Relaxed structures from a DFT study of the bcc Mo(110) / about 14 Å of melt-quenched MoO2 / bcc Mo(110) junction

They can include metastable forms and reference structures, such as a clean host or a free molecule. Learned potentials proposed many of the starting structures, and made any amorphous part.

One of the parted halves (Mo91O55), relaxed in r2SCAN with the first 24 atoms held:
146
Lattice="8.9118 0 0 -4.4559 9.4524 0 0 0 47" pbc="T T F"
Mo 2.792 0.242 37.206
Mo 7.248 0.242 37.206
Mo 0.564 1.817 37.206
Mo 5.02 1.817 37.206
Mo 2.792 3.393 37.206
Mo 7.248 3.393 37.206
Mo 0.564 4.968 37.206
Mo 5.02 4.968 37.206
Mo -1.663 6.543 37.206
Mo 2.792 6.543 37.206
Mo 0.564 8.119 37.206
Mo 5.02 8.119 37.206
Mo 0.564 0.242 39.434
Mo 5.02 0.242 39.434
Mo 2.792 1.817 39.434
Mo 7.248 1.817 39.434
Mo 0.564 3.393 39.434
Mo 5.02 3.393 39.434
Mo -1.663 4.968 39.434
Mo 2.792 4.968 39.434
Mo 0.564 6.543 39.434
Mo 5.02 6.543 39.434
Mo -1.663 8.119 39.434
Mo 2.792 8.119 39.434
O 0.881 0.79 16.962
O 3.099 2.443 17.374
O 7.404 0.184 17.637
O 0.21 3.712 17.894
Mo -0.493 1.809 18.014
Mo 2.334 0.824 18.254
O -2.626 8.261 18.345
O 4.275 0.251 18.37
Mo 4.428 8.949 18.537
O 6.673 2.644 18.644
Mo 4.59 2.305 18.698
O 5.719 5.196 18.822
O -0.705 6.419 18.777
Mo 2.214 3.522 18.879
Mo -1.353 4.522 18.93
O 3.56 7.722 19.627
Mo -1.053 8.274 19.567
O 1.823 5.228 19.727
Mo 0.766 1.666 20.197
O 2.579 0.603 20.343
O 0.792 7.707 20.335
Mo 0.176 5.759 20.378
O 5.119 1.455 20.473
O -0.506 3.478 20.502
Mo 5.089 4.687 20.537
Mo 6.411 2.83 20.835
Mo 3.432 2.592 20.875
O -1.597 7.396 21.083
Mo 2.584 7.553 21.249
O 3.545 4.375 21.834
O 4.365 6.758 21.794
O 0.331 0.878 22.124
O 6.314 5.21 22.179
O 0.116 5.78 22.326
O 2.239 9.08 22.414
O 3.33 1.743 22.811
O 5.982 2.649 22.783
Mo 4.148 8.5 22.919
Mo -1.505 6.671 23.039
Mo 1.322 2.241 23.142
Mo 3.138 5.787 23.141
O -0.36 3.383 23.434
O -2.739 8.398 23.55
O -0.21 8.083 23.645
O 1.998 4.164 23.815
Mo 6.788 4.226 23.791
Mo 3.298 0.229 24.089
Mo 0.157 5.112 24.258
O 4.238 6.929 24.283
Mo 4.67 2.421 24.398
O 4.741 4.504 24.39
O 1.666 6.572 24.42
Mo 1.995 8.493 24.383
O 8.149 0.181 24.569
O 5.242 0.574 24.675
O -1.686 5.965 24.95
Mo 1.117 0.471 25.24
O 6.453 2.957 25.297
Mo 2.113 2.877 25.46
Mo 5.051 5.908 25.906
O 0.579 4.19 25.987
O -1.537 9.374 26.141
O 3.794 2.36 26.295
O 2.521 8.199 26.473
O 0.942 1.737 26.747
O 3.357 5.377 26.728
O -3.477 7.763 26.69
O -0.039 7.319 26.972
O 6.05 4.851 27.065
O 5.842 1.201 27.338
Mo 6.641 3.017 27.255
Mo 3.667 7.068 27.499
Mo -0.055 3.222 27.619
Mo -1.613 7.86 27.579
Mo 3.842 0.863 27.731
Mo 1.102 8.722 27.948
O 2.175 0 28.789
O 1.921 6.975 28.842
O -0.09 4.814 29.093
O -2.265 6.625 29.108
O -0.042 1.888 29.204
O 4.368 8.037 29.177
O 6.563 3.366 29.307
O 6.728 0.173 29.383
O 4.375 1.942 29.369
O 2.251 3.406 29.356
Mo -1.432 8.155 30.319
Mo 0.72 0.299 30.375
Mo -1.643 5.017 30.439
Mo 0.697 6.447 30.447
Mo 2.992 4.909 30.524
Mo 5.067 6.579 30.506
Mo 2.836 7.981 30.548
Mo 5.074 0.288 30.566
Mo 2.811 1.848 30.637
Mo 7.385 1.837 30.586
Mo 0.626 3.417 30.553
Mo 5.104 3.435 30.66
Mo 7.29 0.22 32.725
Mo 2.786 3.392 32.738
Mo 0.574 4.991 32.718
Mo -1.634 6.549 32.698
Mo 0.573 8.112 32.715
Mo 5.069 8.097 32.673
Mo 2.806 0.221 32.754
Mo 0.568 1.783 32.769
Mo 5.051 1.831 32.776
Mo 7.288 3.395 32.769
Mo 5.064 4.976 32.783
Mo 2.81 6.521 32.756
Mo 0.558 0.239 34.976
Mo 5.027 0.232 34.984
Mo 2.796 1.808 34.985
Mo 7.248 1.819 34.988
Mo 0.574 3.393 34.982
Mo 5.008 3.397 34.984
Mo -1.651 4.976 34.984
Mo 2.782 4.975 34.996
Mo 0.555 6.541 34.974
Mo 5.026 6.547 34.979
Mo -1.67 8.119 34.959
Mo 2.795 8.119 34.966

One of the parted halves (Mo91O55, net moment 2.6 μB), relaxed in r2SCAN with the first 24 atoms held:
146
Lattice="8.9118 0 0 -4.4559 9.4524 0 0 0 47" pbc="T T F"
Mo 2.792 0.242 37.206
Mo 7.248 0.242 37.206
Mo 0.564 1.817 37.206
Mo 5.02 1.817 37.206
Mo 2.792 3.393 37.206
Mo 7.248 3.393 37.206
Mo 0.564 4.968 37.206
Mo 5.02 4.968 37.206
Mo -1.663 6.543 37.206
Mo 2.792 6.543 37.206
Mo 0.564 8.119 37.206
Mo 5.02 8.119 37.206
Mo 0.564 0.242 39.434
Mo 5.02 0.242 39.434
Mo 2.792 1.817 39.434
Mo 7.248 1.817 39.434
Mo 0.564 3.393 39.434
Mo 5.02 3.393 39.434
Mo -1.663 4.968 39.434
Mo 2.792 4.968 39.434
Mo 0.564 6.543 39.434
Mo 5.02 6.543 39.434
Mo -1.663 8.119 39.434
Mo 2.792 8.119 39.434
O 0.892 0.884 16.943
O 3.065 2.544 17.446
O 7.407 0.217 17.611
O 0.212 3.745 17.929
Mo -0.496 1.844 18.013
O 4.261 0.309 18.299
Mo 2.305 0.883 18.267
O -2.64 8.321 18.298
Mo 4.417 8.972 18.516
O 6.67 2.69 18.637
Mo 4.608 2.369 18.681
O -0.672 6.446 18.71
O 5.743 5.281 18.846
Mo 2.207 3.62 18.948
Mo -1.356 4.582 18.934
Mo -1.022 8.308 19.478
O 3.581 7.762 19.621
O 1.823 5.326 19.776
Mo 0.76 1.692 20.204
O 2.576 0.594 20.342
O 0.808 7.752 20.326
O 5.144 1.474 20.428
Mo 0.12 5.827 20.411
O -0.55 3.5 20.506
Mo 5.036 4.693 20.527
Mo 3.395 2.559 20.869
Mo 6.388 2.86 20.859
O -1.521 7.298 20.998
Mo 2.58 7.548 21.237
O 3.532 4.345 21.844
O 4.373 6.748 21.773
O 0.297 0.88 22.077
O 6.338 5.145 22.129
O 0.202 5.723 22.339
O 2.231 9.086 22.395
O 3.318 1.708 22.818
O 5.977 2.633 22.771
Mo 4.149 8.518 22.884
Mo -1.488 6.684 22.989
Mo 3.133 5.789 23.116
Mo 1.32 2.257 23.165
O -0.38 3.391 23.443
O -2.743 8.426 23.509
O -0.183 8.098 23.578
O 1.991 4.166 23.832
Mo 6.778 4.226 23.769
Mo 3.327 0.205 24.093
Mo 0.155 5.122 24.255
O 4.189 6.981 24.291
Mo 4.66 2.421 24.407
O 4.756 4.536 24.38
Mo 2.018 8.472 24.353
O 8.149 0.193 24.541
O 1.645 6.568 24.465
O 5.234 0.538 24.719
O -1.715 5.982 24.907
Mo 1.107 0.48 25.216
O 6.45 2.961 25.29
Mo 2.099 2.885 25.476
Mo 5.059 5.925 25.884
O 0.55 4.191 25.991
O -1.543 9.385 26.128
O 3.783 2.359 26.311
O 2.537 8.208 26.498
O 3.365 5.379 26.727
O -3.478 7.773 26.686
O 0.923 1.73 26.752
O 6.049 4.863 27.043
O -0.044 7.328 26.968
Mo 6.629 3.02 27.241
O 5.835 1.209 27.347
Mo 3.675 7.061 27.497
Mo -0.068 3.211 27.615
Mo -1.62 7.866 27.57
Mo 3.831 0.871 27.727
Mo 1.097 8.727 27.948
O 2.171 0.004 28.785
O 1.917 6.976 28.842
O -0.091 4.808 29.096
O -2.261 6.627 29.103
O -0.044 1.89 29.211
O 4.369 8.032 29.179
O 6.558 3.372 29.301
O 6.729 0.173 29.384
O 4.37 1.942 29.372
O 2.25 3.406 29.359
Mo -1.431 8.158 30.314
Mo 0.718 0.297 30.375
Mo -1.646 5.018 30.437
Mo 0.697 6.447 30.445
Mo 2.992 4.909 30.525
Mo 5.072 6.582 30.509
Mo 2.835 7.979 30.547
Mo 5.075 0.289 30.566
Mo 2.809 1.847 30.639
Mo 7.38 1.842 30.585
Mo 0.625 3.418 30.556
Mo 5.102 3.437 30.658
Mo 7.289 0.221 32.723
Mo 2.786 3.392 32.739
Mo 0.573 4.992 32.718
Mo -1.634 6.55 32.698
Mo 0.572 8.112 32.714
Mo 5.068 8.097 32.672
Mo 2.805 0.22 32.754
Mo 0.566 1.784 32.77
Mo 5.049 1.831 32.776
Mo 7.287 3.396 32.77
Mo 5.064 4.977 32.783
Mo 2.81 6.521 32.755
Mo 0.557 0.239 34.976
Mo 5.027 0.232 34.984
Mo 2.795 1.808 34.986
Mo 7.247 1.819 34.988
Mo 0.574 3.393 34.982
Mo 5.007 3.397 34.984
Mo -1.652 4.976 34.984
Mo 2.782 4.976 34.996
Mo 0.555 6.541 34.974
Mo 5.026 6.547 34.979
Mo -1.671 8.119 34.959
Mo 2.794 8.119 34.966

One of the parted halves (Mo73O28), relaxed in r2SCAN with the first 24 atoms held:
101
Lattice="8.9118 0 0 -4.4559 9.4524 0 0 0 47" pbc="T T F"
Mo 2.228 0 6.5
Mo 6.684 0 6.5
Mo 0 1.575 6.5
Mo 4.456 1.575 6.5
Mo 2.228 3.151 6.5
Mo 6.684 3.151 6.5
Mo 0 4.726 6.5
Mo 4.456 4.726 6.5
Mo -2.228 6.302 6.5
Mo 2.228 6.302 6.5
Mo 0 7.877 6.5
Mo 4.456 7.877 6.5
Mo 0 0 8.728
Mo 4.456 0 8.728
Mo 2.228 1.575 8.728
Mo 6.684 1.575 8.728
Mo 0 3.151 8.728
Mo 4.456 3.151 8.728
Mo -2.228 4.726 8.728
Mo 2.228 4.726 8.728
Mo 0 6.302 8.728
Mo 4.456 6.302 8.728
Mo -2.228 7.877 8.728
Mo 2.228 7.877 8.728
Mo 0.006 4.715 10.941
Mo -2.22 6.293 10.941
Mo 2.23 6.292 10.934
Mo 0.009 7.875 10.939
Mo 4.453 7.871 10.943
Mo 6.691 0.005 10.974
Mo 0.007 1.575 10.964
Mo 4.44 1.569 10.965
Mo 2.234 3.135 10.969
Mo 6.668 3.139 10.978
Mo 4.457 4.719 10.958
Mo -2.244 9.445 10.965
Mo -2.231 7.884 13.128
Mo 4.413 0.036 13.169
Mo 2.215 1.581 13.245
Mo 6.681 1.565 13.201
Mo 0 3.119 13.201
Mo -2.21 4.711 13.158
Mo 2.234 4.733 13.177
Mo 0.012 6.312 13.162
Mo 4.473 6.315 13.169
Mo 2.226 7.897 13.165
Mo -4.442 9.439 13.241
Mo 4.426 3.17 13.273
Mo -0.076 7.837 15.284
Mo 4.536 7.931 15.342
Mo 2.143 9.347 15.343
Mo 6.648 3.108 15.376
Mo 0.011 4.705 15.373
Mo 4.499 4.807 15.38
Mo -2.207 6.261 15.361
Mo 2.303 6.262 15.352
Mo 4.495 1.437 15.548
Mo -0.052 1.605 15.543
Mo 2.167 3.033 15.461
Mo -2.191 9.396 15.527
O 2.931 4.806 16.642
O 1.546 7.756 16.569
O 3.646 9.404 16.691
O 5.283 3.666 16.938
O 7.666 2.508 17.094
O 5.292 1.133 17.382
O 0.398 4.458 17.434
Mo -1.768 4.598 17.41
O 2.362 2.444 17.451
Mo 0.341 6.463 17.55
O -2.59 9.393 17.585
Mo -1.948 7.56 17.745
O 5.792 6.12 18.19
Mo 4.217 2.498 18.485
Mo 2.239 4.064 18.5
O -0.185 8.171 18.475
Mo 7.201 1.175 18.553
O 2.14 6.172 18.831
O 0.003 1.06 19.148
O 6.187 2.697 19.324
O 4.036 4.226 19.377
O -0.568 5.668 19.393
O 3.407 1.072 19.57
Mo -2.889 9.408 19.553
Mo 4.271 6.21 19.75
O 6.273 0.008 19.815
O 4.708 7.973 19.827
O 1.39 3.923 20.057
Mo -0.075 8.778 20.378
Mo 1.085 6.033 20.585
O 5.956 5.65 20.695
Mo -1.212 6.634 20.949
Mo 6.256 1.643 21.037
O -1.968 8.579 21.09
O 2.971 5.79 21.371
O 4.907 0.544 21.776
O 0.464 7.351 21.845
O 5.216 3.24 21.853
Mo 4.667 4.966 21.948
O 7.637 1.652 21.976
O 5.118 5.79 23.346

One of the parted halves (Mo73O28, net moment 1.6 μB), relaxed in r2SCAN with the first 24 atoms held:
101
Lattice="8.9118 0 0 -4.4559 9.4524 0 0 0 47" pbc="T T F"
Mo 2.228 0 6.5
Mo 6.684 0 6.5
Mo 0 1.575 6.5
Mo 4.456 1.575 6.5
Mo 2.228 3.151 6.5
Mo 6.684 3.151 6.5
Mo 0 4.726 6.5
Mo 4.456 4.726 6.5
Mo -2.228 6.302 6.5
Mo 2.228 6.302 6.5
Mo 0 7.877 6.5
Mo 4.456 7.877 6.5
Mo 0 0 8.728
Mo 4.456 0 8.728
Mo 2.228 1.575 8.728
Mo 6.684 1.575 8.728
Mo 0 3.151 8.728
Mo 4.456 3.151 8.728
Mo -2.228 4.726 8.728
Mo 2.228 4.726 8.728
Mo 0 6.302 8.728
Mo 4.456 6.302 8.728
Mo -2.228 7.877 8.728
Mo 2.228 7.877 8.728
Mo 0.006 4.714 10.942
Mo -2.221 6.293 10.944
Mo 2.229 6.293 10.938
Mo 0.009 7.873 10.939
Mo 4.453 7.871 10.942
Mo 6.689 0.003 10.975
Mo 0.006 1.574 10.961
Mo 4.442 1.57 10.963
Mo 2.234 3.137 10.968
Mo 6.669 3.138 10.977
Mo 4.458 4.719 10.961
Mo -2.242 9.445 10.964
Mo -2.23 7.884 13.126
Mo 4.416 0.033 13.173
Mo 2.217 1.588 13.231
Mo 6.683 1.564 13.198
Mo 0.003 3.124 13.201
Mo -2.208 4.711 13.163
Mo 2.234 4.736 13.184
Mo 0.013 6.313 13.17
Mo 4.466 6.313 13.174
Mo 2.226 7.895 13.171
Mo -4.445 9.44 13.235
Mo 4.425 3.17 13.271
Mo -0.071 7.826 15.294
Mo 4.541 7.924 15.338
Mo 6.646 3.112 15.363
Mo 0.023 4.711 15.387
Mo 4.495 4.797 15.396
Mo -2.214 6.255 15.352
Mo 2.3 6.272 15.378
Mo 2.139 9.345 15.358
Mo 4.49 1.439 15.523
Mo -0.03 1.614 15.513
Mo 2.18 3.036 15.47
Mo -2.186 9.413 15.488
O 1.532 7.759 16.609
O 2.914 4.811 16.653
O 3.673 9.395 16.69
O 5.297 3.636 16.95
O 7.7 2.513 17.055
O 5.322 1.063 17.342
Mo -1.73 4.57 17.406
O 1.924 0.005 17.524
O 2.443 2.491 17.45
O 0.409 4.476 17.462
Mo 0.323 6.479 17.613
Mo -1.982 7.57 17.682
O 5.875 6.096 18.199
Mo 7.24 1.068 18.414
Mo 4.273 2.45 18.464
Mo 2.221 4.075 18.58
O -0.241 8.134 18.591
O 2.182 6.151 18.861
O 0.115 1.097 19.147
O 4.033 4.23 19.315
O 6.186 2.56 19.382
Mo 1.595 0.004 19.456
O -0.468 5.688 19.483
O 3.42 0.992 19.611
Mo 4.388 6.183 19.752
O 4.832 8.036 19.772
O 6.343 0.088 19.906
O 1.378 3.862 20.09
Mo 0.069 8.759 20.48
Mo 1.189 6.068 20.649
O 6.065 5.55 20.699
O -1.844 8.481 20.993
Mo -1.162 6.59 21.054
Mo 6.214 1.742 21.194
O 3.062 5.835 21.414
O 5.004 0.499 21.909
O 5.157 3.269 21.93
O 0.557 7.367 21.93
O 7.657 1.816 22.035
Mo 4.741 5.051 22.006
O 5.324 5.955 23.311

One of the parted halves (Mo78O34), relaxed in r2SCAN with the first 24 atoms held:
112
Lattice="8.9118 0 0 -4.4559 9.4524 0 0 0 47" pbc="T T F"
Mo 3.222 0.681 38.009
Mo 7.678 0.681 38.009
Mo 0.994 2.256 38.009
Mo 5.45 2.256 38.009
Mo -1.234 3.831 38.009
Mo 3.222 3.831 38.009
Mo 0.994 5.407 38.009
Mo 5.45 5.407 38.009
Mo -1.234 6.982 38.009
Mo 3.222 6.982 38.009
Mo -3.462 8.558 38.009
Mo 0.994 8.558 38.009
Mo 0.994 0.681 40.237
Mo 5.45 0.681 40.237
Mo 3.222 2.256 40.237
Mo 7.678 2.256 40.237
Mo 0.994 3.831 40.237
Mo 5.45 3.831 40.237
Mo -1.234 5.407 40.237
Mo 3.222 5.407 40.237
Mo 0.994 6.982 40.237
Mo 5.45 6.982 40.237
Mo -1.234 8.558 40.237
Mo 3.222 8.558 40.237
O 1.52 1.253 21.509
O 0.645 4.74 21.94
Mo 1.656 3.198 22.005
O 3.38 3.529 22.494
Mo 2.861 0.348 22.914
Mo 0.62 1.17 23.346
O -0.994 6.46 23.364
Mo 0.177 4.936 23.888
O -1.085 3.677 24.04
Mo -2.071 7.828 24.058
O 3.799 1.377 24.247
Mo 2.504 2.996 24.276
O 4.922 7.846 24.26
O 7.935 0.794 24.426
O 2.094 4.944 24.468
O 2.145 7.312 25.304
Mo -0.378 2.436 25.488
O 0.009 5.85 25.574
O -0.759 8.422 25.573
Mo 2.516 0.739 25.681
O 5.406 5.6 25.708
Mo -4.204 9.232 25.691
Mo 3.461 5.999 25.816
O 3.787 3.821 25.893
O 1.569 2.57 26.074
O 6.592 2.835 26.123
Mo 0.618 7.417 26.396
Mo 5.7 4.192 26.872
O 4.157 7.537 26.894
O -0.506 1.145 27.09
O 2.512 5.341 27.224
O 1.54 8.914 27.285
O -2.814 9.063 27.338
O 3.41 1.501 27.363
Mo 2.623 3.421 27.607
O -1.926 4.946 27.852
O 0.579 3.864 27.995
O 0.111 6.785 28.016
O 4.481 3.84 28.25
Mo 7.065 0.139 28.643
Mo 4.655 8.422 28.753
Mo 2.33 0.588 28.88
Mo 0.35 2.062 28.897
O 7.276 1.987 29.114
Mo -0.403 5.234 29.084
O 2.226 2.77 29.549
O 1.59 5.409 29.997
O -1.897 6.768 30.038
O 3.961 6.962 29.985
O 1.628 8.473 30.022
O 3.99 0.739 30.058
O 6.978 4.063 30.247
Mo -1.358 8.525 31.106
Mo 7.609 2.255 31.166
Mo 1.091 3.813 31.224
Mo 0.875 0.648 31.321
Mo 3.302 2.274 31.32
Mo 3.286 5.418 31.286
Mo 0.911 6.863 31.264
Mo 3.25 8.549 31.307
Mo 5.538 0.576 31.35
Mo 5.331 3.831 31.427
Mo 5.454 6.961 31.425
Mo -1.219 5.462 31.521
Mo 3.214 0.696 33.506
Mo 0.986 2.246 33.522
Mo 5.455 2.282 33.54
Mo 3.191 6.965 33.511
Mo -3.447 8.534 33.527
Mo 0.98 8.592 33.497
Mo 7.687 0.685 33.556
Mo -1.195 3.794 33.593
Mo 3.174 3.829 33.579
Mo 1.005 5.425 33.554
Mo 5.439 5.395 33.552
Mo -1.22 7.032 33.617
Mo 1 0.689 35.781
Mo 5.443 0.671 35.774
Mo 3.224 2.251 35.764
Mo 7.682 2.258 35.785
Mo 0.987 3.824 35.793
Mo 5.453 3.815 35.788
Mo -1.239 5.412 35.783
Mo 3.229 5.399 35.782
Mo 1.008 6.973 35.794
Mo 5.433 6.987 35.779
Mo -1.232 8.558 35.775
Mo 3.218 8.566 35.767

One of the parted halves (Mo78O34, net moment 0.1 μB), relaxed in r2SCAN with the first 24 atoms held:
112
Lattice="8.9118 0 0 -4.4559 9.4524 0 0 0 47" pbc="T T F"
Mo 3.222 0.681 38.009
Mo 7.678 0.681 38.009
Mo 0.994 2.256 38.009
Mo 5.45 2.256 38.009
Mo -1.234 3.831 38.009
Mo 3.222 3.831 38.009
Mo 0.994 5.407 38.009
Mo 5.45 5.407 38.009
Mo -1.234 6.982 38.009
Mo 3.222 6.982 38.009
Mo -3.462 8.558 38.009
Mo 0.994 8.558 38.009
Mo 0.994 0.681 40.237
Mo 5.45 0.681 40.237
Mo 3.222 2.256 40.237
Mo 7.678 2.256 40.237
Mo 0.994 3.831 40.237
Mo 5.45 3.831 40.237
Mo -1.234 5.407 40.237
Mo 3.222 5.407 40.237
Mo 0.994 6.982 40.237
Mo 5.45 6.982 40.237
Mo -1.234 8.558 40.237
Mo 3.222 8.558 40.237
O 1.414 1.201 21.524
O 0.622 4.684 21.918
Mo 1.627 3.135 21.991
O 3.365 3.445 22.448
Mo 2.782 0.267 22.961
O -1.023 6.444 23.347
Mo 0.623 1.153 23.398
Mo 0.171 4.923 23.861
O -1.134 3.705 24.045
Mo -2.114 7.741 24.117
O 3.764 1.334 24.258
Mo 2.5 2.968 24.252
O 4.855 7.756 24.338
O 2.092 4.922 24.398
O 8.018 0.794 24.602
O 2.155 7.326 25.319
Mo -0.409 2.548 25.527
O 5.483 5.544 25.629
O 0.021 5.836 25.551
O -0.79 8.381 25.6
Mo 2.485 0.706 25.688
Mo 3.482 5.933 25.708
Mo -4.255 9.06 25.807
O 3.787 3.813 25.856
O 1.554 2.564 26.055
O 6.579 2.841 26.174
Mo 0.636 7.391 26.393
Mo 5.702 4.236 26.876
O 4.3 7.423 26.914
O -0.484 1.196 27.093
O 2.484 5.383 27.195
O 1.556 8.906 27.274
O 3.395 1.48 27.351
O -2.839 9.081 27.351
Mo 2.616 3.452 27.563
O -1.921 4.991 27.849
O 0.562 3.857 27.964
O 0.128 6.77 28.016
O 4.476 3.882 28.231
Mo 7.068 0.134 28.629
Mo 4.657 8.418 28.759
Mo 2.321 0.614 28.892
Mo 0.325 2.067 28.904
O 7.253 1.98 29.119
Mo -0.394 5.23 29.086
O 2.235 2.749 29.512
O 1.595 5.399 29.992
O -1.888 6.779 30.045
O 3.957 6.963 29.995
O 1.635 8.484 30.016
O 3.992 0.743 30.06
O 6.976 4.065 30.24
Mo -1.353 8.531 31.116
Mo 7.607 2.257 31.168
Mo 1.092 3.811 31.219
Mo 0.871 0.654 31.326
Mo 3.295 2.28 31.313
Mo 3.287 5.414 31.282
Mo 0.911 6.859 31.255
Mo 3.249 8.551 31.312
Mo 5.534 0.578 31.358
Mo 5.329 3.835 31.425
Mo 5.457 6.961 31.429
Mo -1.22 5.456 31.52
Mo 3.213 0.696 33.506
Mo 0.985 2.247 33.525
Mo 5.452 2.284 33.538
Mo 1.005 5.426 33.549
Mo 3.19 6.965 33.51
Mo -3.447 8.534 33.529
Mo 0.979 8.593 33.495
Mo 7.685 0.686 33.56
Mo -1.194 3.796 33.593
Mo 3.173 3.827 33.578
Mo 5.438 5.396 33.552
Mo -1.219 7.031 33.616
Mo 1.001 0.689 35.781
Mo 5.442 0.671 35.775
Mo 3.224 2.251 35.764
Mo 7.681 2.259 35.785
Mo 0.988 3.824 35.793
Mo 5.453 3.815 35.789
Mo -1.239 5.412 35.783
Mo 3.228 5.399 35.782
Mo 1.008 6.973 35.793
Mo 5.433 6.987 35.78
Mo -1.232 8.557 35.775
Mo 3.217 8.566 35.767
